Relaxed surfaces of AlLiCr4C2 (Pmma)

Miller indices refer to the conventional cell with roughly a = 12.8 Å, b = 2.9 Å, c = 5.1 Å. A slab's termination, or an adsorbate's site, needn't be the most stable one. Unless it was free, the lattice is the bulk crystal's, which may come from another functional.

A (100) slab (4 Al, 8 C, 16 Cr and 4 Li atoms), relaxed in r2SCAN with the first 12 atoms held:
32
Lattice="5.7172 0 0 2.8689 4.9453 0 0 0 25.2443" pbc="T T F"
Al 1.329 0.765 11.538
Li 4.266 0.81 11.538
Al 5.622 3.238 11.538
Li 2.842 3.283 11.538
Cr 2.887 1.639 13.723
Cr 5.734 1.663 13.706
Cr 4.31 4.135 13.706
Cr 7.18 4.112 13.723
C 2.851 0.013 14.821
C 5.712 0.009 14.821
C 4.288 2.482 14.821
C 7.144 2.486 14.821
Cr 1.414 0.796 6.98
Cr 5.707 3.269 6.98
Cr 4.276 0.779 7.226
Cr 2.852 3.251 7.226
C 1.461 2.406 8.195
C 5.754 4.879 8.195
C 4.305 2.461 8.255
C 2.881 4.934 8.255
Cr 5.756 1.697 9.34
Cr 4.332 4.17 9.34
Cr 2.855 1.639 9.366
Cr 7.148 4.111 9.366
Cr 1.423 0.805 15.894
Cr 4.274 0.832 15.922
Cr 2.85 3.304 15.922
Cr 5.716 3.277 15.894
Al 2.786 1.648 17.967
Al 7.079 4.121 17.967
Li 5.688 1.667 18.25
Li 4.264 4.139 18.25
